Relaxed structures from a DFT study of gaseous Ti(GeH3)Cl3; name: trichloro(germyl)titanium

They can include metastable forms and fragments. An ion may have rearranged or come apart. Learned potentials proposed many of the starting structures.

The neutral form of Ti(GeH3)Cl3 (3 Cl, 1 Ge, 3 H and 1 Ti atoms, singlet), relaxed in ωB97X-D3(BJ):
8
pbc="F F F"
Ti 0.846 -0.367 -0.974
Ge -0.756 0.328 0.871
H 0.052 0.737 2.108
H -1.597 1.513 0.382
H -1.67 -0.855 1.212
Cl 1.959 1.486 -1.133
Cl 1.789 -2.035 0.038
Cl -0.623 -0.807 -2.505

The cation of Ti(GeH3)Cl3 (3 Cl, 1 Ge, 3 H and 1 Ti atoms, charge +1, doublet), relaxed in ωB97X-D3(BJ):
8
pbc="F F F"
Ti 0.724 -0.561 -1.884
Ge -0.502 0.177 1.484
H 0.097 0.165 2.877
H -0.375 1.471 0.698
H -1.767 -0.628 1.257
Cl 2.167 0.811 -2.674
Cl 1.054 -1.133 0.397
Cl -1.399 -0.302 -2.155

The anion of Ti(GeH3)Cl3 (3 Cl, 1 Ge, 3 H and 1 Ti atoms, charge -1, doublet), relaxed in ωB97X-D3(BJ):
8
pbc="F F F"
Ti 0.861 -0.382 -0.973
Ge -0.759 0.319 0.932
H -0.114 0.753 2.283
H -1.66 1.54 0.581
H -1.798 -0.751 1.386
Cl 2.046 1.519 -1.402
Cl 1.882 -2.163 -0.021
Cl -0.458 -0.835 -2.786

The neutral form of Ti(GeH3)Cl2 (2 Cl, 1 Ge, 3 H and 1 Ti atoms, doublet), relaxed in ωB97X-D3(BJ):
7
pbc="F F F"
Ti -0.568 0.507 1.274
Ge 0.435 -0.406 -0.944
H -0.615 -1.208 -1.733
H 0.889 0.749 -1.854
H 1.649 -1.324 -0.731
Cl -2.404 1.659 0.924
Cl 0.613 0.024 3.063

The cation of Ti(GeH3)Cl2 (2 Cl, 1 Ge, 3 H and 1 Ti atoms, charge +1, singlet), relaxed in ωB97X-D3(BJ):
7
pbc="F F F"
Ti -0.221 1.023 0.832
Ge 0.239 -0.753 -0.748
H -0.686 -1.038 -1.921
H 0.681 0.904 -0.812
H 1.514 -1.579 -0.674
Cl -2.343 1.104 0.769
Cl 0.817 0.339 2.554

The anion of Ti(GeH3)Cl2 (2 Cl, 1 Ge, 3 H and 1 Ti atoms, charge -1, triplet), relaxed in ωB97X-D3(BJ):
7
pbc="F F F"
Ti -0.532 0.527 1.36
Ge 0.419 -0.393 -0.95
H -0.513 -1.32 -1.804
H 0.837 0.66 -2.033
H 1.714 -1.272 -0.901
Cl -2.464 1.779 0.963
Cl 0.539 0.018 3.365
